Relaxed point defects in AuTeK3 (Pnma)

Each is one defect in a periodic cell, named by the atoms that it adds and removes. Nearby atoms may have rearranged, and its site needn't be the most stable one. Unless it was free, the lattice is the bulk crystal's, which may come from another functional.

One K vacancy (Au12K35Te12, net moment 1 μB), relaxed in r2SCAN:
59
Lattice="0 0 11.8041 13.0849 0 23.6082 0 15.2259 23.6082" pbc="T T T"
Au 0.033 1.269 3.363
Au 0.134 3.973 8.342
K 0.654 1.269 10.332
Te 2.73 3.799 11.854
K 3.144 1.269 14.246
Au 6.561 1.269 14.17
K 1.424 8.882 17.003
K 1.26 3.631 17.126
Te 3.862 1.269 17.799
Te 3.781 6.341 17.771
K 7.232 1.269 19.03
Au 0.051 8.882 20.028
K 3.489 3.818 20.159
K 3.426 8.882 20.166
Au 6.661 3.792 21.292
K 0.685 6.382 22.263
K 0.685 11.382 22.263
K 5.126 1.269 22.937
K 5.084 6.321 22.933
Te 10.409 1.269 23.611
Te 2.716 8.882 23.731
K 8.066 3.784 24.323
Au 6.458 6.357 25.921
K 3.043 6.291 26.085
K 3.043 11.472 26.085
K 9.852 1.269 27.327
K 5.819 3.817 28.103
K 5.818 8.882 28.107
K 1.26 14.132 28.93
Te 9.118 3.933 29.406
Te 3.781 11.422 29.575
K 7.136 6.362 30.906
K 7.136 11.402 30.906
Au 0.134 13.791 31.951
K 3.489 13.946 31.963
K 10.083 3.66 32.852
K 9.987 8.882 32.931
Au 6.576 8.882 33.095
K 5.084 11.442 34.737
Te 10.383 6.34 35.287
Te 2.73 13.965 35.462
K 8 8.882 36.08
K 12.46 3.809 36.716
K 12.408 8.882 36.781
Au 6.458 11.407 37.725
K 9.611 6.366 38.809
K 9.611 11.398 38.809
Au 12.981 6.321 38.997
K 5.819 13.946 39.907
Te 9.195 8.882 41.222
Te 9.118 13.83 41.21
K 11.594 6.332 42.028
K 11.594 11.432 42.028
K 10.083 14.103 44.656
Au 6.661 13.971 44.9
Te 10.383 11.424 47.091
K 8.066 13.98 47.932
K 12.46 13.954 48.52
Au 12.981 11.443 50.801
